Relaxed surfaces of Co2GaAl (Fm-3m)

Miller indices refer to the conventional cell with roughly a = 5.7 Å. A slab's termination, or an adsorbate's site, needn't be the most stable one. Unless it was free, the lattice is the bulk crystal's, which may come from another functional.

A (110) slab (6 Al, 12 Co and 6 Ga atoms), relaxed in r2SCAN:
24
Lattice="3.9778 0 0 0 5.8179 0 0 0 23.9644" pbc="T T F"
Ga 0 0 6.917
Co 1.989 1.436 7.022
Al 0 2.909 6.959
Co 1.989 4.382 7.022
Al 1.989 0 8.985
Co 0 1.455 9.028
Ga 1.989 2.909 8.973
Co 0 4.363 9.028
Ga 0 0 10.987
Co 1.989 1.456 10.992
Al 0 2.909 10.986
Co 1.989 4.362 10.992
Al 1.989 0 12.978
Co 0 1.453 12.973
Ga 1.989 2.909 12.978
Co 0 4.365 12.973
Co 1.989 1.454 14.937
Co 1.989 4.364 14.937
Ga 0 0 14.991
Al 0 2.909 14.98
Co 0 1.473 16.943
Co 0 4.345 16.943
Al 1.989 0 17.006
Ga 1.989 2.909 17.047

A (331) slab (16 Al, 32 Co and 16 Ga atoms), relaxed in r2SCAN:
64
Lattice="3.9778 0 0 0 17.9014 0 0 0 24.3622" pbc="T T F"
Al 0 14.126 7.095
Co 1.989 15.629 7.394
Co 0 6.838 7.506
Ga 0 17.033 7.543
Ga 1.989 8.223 7.571
Co 1.989 0.493 7.975
Co 0 9.506 8.054
Al 0 1.942 8.231
Al 1.989 10.968 8.202
Co 1.989 3.376 8.598
Co 0 12.291 8.681
Ga 0 4.789 8.84
Ga 1.989 13.694 8.885
Co 1.989 6.247 9.207
Co 0 15.129 9.31
Al 1.989 16.569 9.595
Al 0 7.684 9.705
Co 0 0.072 9.926
Co 1.989 9.072 9.977
Ga 1.989 1.511 10.179
Ga 0 10.458 10.277
Co 0 2.946 10.555
Co 1.989 11.875 10.589
Al 1.989 4.373 10.827
Al 0 13.285 10.892
Co 0 5.762 11.22
Co 1.989 14.705 11.216
Ga 1.989 7.179 11.53
Ga 0 16.129 11.532
Co 1.989 17.55 11.84
Co 0 8.604 11.933
Al 0 1.068 12.144
Al 1.989 10.02 12.218
Co 1.989 2.483 12.429
Co 0 11.439 12.522
Ga 0 3.908 12.832
Ga 1.989 12.86 12.83
Co 1.989 5.326 13.142
Co 0 14.284 13.146
Al 0 6.715 13.535
Al 1.989 15.704 13.471
Co 1.989 8.142 13.807
Co 0 17.114 13.774
Ga 1.989 0.629 14.086
Ga 0 9.576 14.183
Co 0 2.016 14.386
Co 1.989 11.016 14.436
Al 1.989 3.403 14.657
Al 0 12.42 14.767
Co 1.989 13.86 15.052
Co 0 4.841 15.155
Ga 1.989 6.299 15.522
Ga 0 15.295 15.477
Co 1.989 16.698 15.682
Co 0 7.712 15.765
Al 1.989 9.146 16.131
Al 0 0.119 16.161
Co 1.989 1.582 16.308
Co 0 10.595 16.387
Ga 0 2.865 16.792
Ga 1.989 11.955 16.819
Co 1.989 4.25 16.856
Co 0 13.36 16.969
Al 1.989 14.862 17.268

A (210) slab (20 Al, 40 Co and 20 Ga atoms), relaxed in r2SCAN:
80
Lattice="5.6254 0 0 0 12.9244 0 0 0 26.6815" pbc="T T F"
Ga 0 9.036 7.081
Al 2.812 9.028 7.115
Co 1.421 0.949 7.662
Co 4.205 0.948 7.662
Co 1.388 7.205 7.725
Co 4.237 7.204 7.725
Ga 0 5.244 8.123
Al 2.813 5.262 8.168
Al 0 11.891 8.231
Ga 2.813 11.89 8.178
Co 1.403 3.272 8.757
Co 4.224 3.272 8.757
Co 1.408 9.942 8.868
Co 4.216 9.943 8.868
Ga 0 1.424 9.579
Al 2.813 1.419 9.599
Al 0 7.931 9.563
Ga 2.813 7.922 9.554
Co 1.404 5.956 10.146
Co 4.222 5.956 10.146
Co 1.406 12.431 10.234
Co 4.22 12.431 10.234
Al 0 4.004 10.709
Ga 2.813 4 10.707
Ga 0 10.523 10.814
Al 2.813 10.531 10.806
Co 1.409 8.59 11.44
Co 4.217 8.59 11.44
Co 1.405 2.106 11.473
Co 4.22 2.106 11.473
Ga 0 6.634 12.04
Al 2.813 6.634 12.038
Al 0 0.191 12.115
Ga 2.813 0.19 12.119
Co 1.406 4.696 12.645
Co 4.219 4.696 12.645
Co 1.407 11.18 12.742
Co 4.218 11.18 12.742
Ga 0 2.789 13.341
Al 2.813 2.789 13.341
Al 0 9.252 13.341
Ga 2.813 9.252 13.341
Co 1.407 7.323 13.939
Co 4.218 7.323 13.939
Co 1.406 0.883 14.036
Co 4.219 0.883 14.036
Al 0 5.388 14.566
Ga 2.813 5.389 14.562
Ga 0 11.869 14.642
Al 2.813 11.869 14.644
Co 1.405 3.473 15.209
Co 4.221 3.473 15.209
Co 1.409 9.913 15.242
Co 4.217 9.913 15.241
Ga 0 7.98 15.868
Al 2.813 7.973 15.875
Al 0 1.574 15.972
Ga 2.813 1.579 15.974
Co 1.406 6.072 16.447
Co 4.22 6.072 16.447
Co 1.404 12.547 16.535
Co 4.221 12.547 16.535
Ga 0 4.155 17.102
Al 2.813 4.159 17.083
Al 0 10.572 17.118
Ga 2.813 10.581 17.127
Co 1.409 8.56 17.813
Co 4.217 8.561 17.813
Co 1.402 2.306 17.924
Co 4.223 2.307 17.925
Al 2.813 0.317 18.513
Al 0 6.612 18.451
Ga 2.813 6.613 18.503
Ga 0 0.335 18.559
Co 1.42 4.631 19.019
Co 4.205 4.63 19.019
Co 1.389 11.299 18.956
Co 4.237 11.298 18.956
Ga 0 9.468 19.601
Al 2.813 9.475 19.567

A (211) slab (10 Al, 20 Co and 10 Ga atoms), relaxed in r2SCAN:
40
Lattice="3.9778 0 0 0 9.8559 0 0 0 24.5863" pbc="T T F"
Al 0 4.91 7.031
Ga 0 9.826 7.003
Co 0 2.352 7.142
Co 0 7.314 7.118
Ga 1.989 3.364 8.064
Al 1.989 8.298 8.095
Co 1.989 0.906 8.17
Co 1.989 5.834 8.164
Al 0 1.695 9.414
Co 0 4.157 9.365
Ga 0 6.622 9.402
Co 0 9.094 9.374
Ga 1.989 0.121 10.502
Co 1.989 2.586 10.534
Al 1.989 5.042 10.497
Co 1.989 7.512 10.527
Co 0 0.961 11.732
Ga 0 3.433 11.712
Co 0 5.887 11.724
Al 0 8.358 11.713
Al 1.989 1.833 12.873
Co 1.989 4.304 12.862
Ga 1.989 6.759 12.874
Co 1.989 9.23 12.855
Ga 0 0.214 14.085
Co 0 2.68 14.06
Al 0 5.149 14.089
Co 0 7.605 14.052
Co 1.989 1.098 15.212
Ga 1.989 3.569 15.185
Co 1.989 6.034 15.221
Al 1.989 8.496 15.172
Co 0 4.358 16.422
Co 0 9.285 16.417
Al 0 1.893 16.491
Ga 0 6.827 16.522
Co 1.989 7.839 17.444
Co 1.989 2.878 17.468
Ga 1.989 0.366 17.583
Al 1.989 5.282 17.555
